Relaxed crystal structures

CsHg2 (Imma), relaxed in PBEsol:
{"group": "Imma", "cell": {"a": 5.526, "b": 8.623, "c": 8.903}, "sites": [["Cs", "4e", 0, 0.25, 0.06], ["Hg", "8h", 0, 0.0726, 0.6657]]}

FrHg2 (Imma), relaxed in r2SCAN:
{"group": "Imma", "cell": {"a": 5.535, "b": 8.914, "c": 9.813}, "sites": [["Fr", "4e", 0, 0.25, 0.0594], ["Hg", "8h", 0, 0.0744, 0.6716]]}
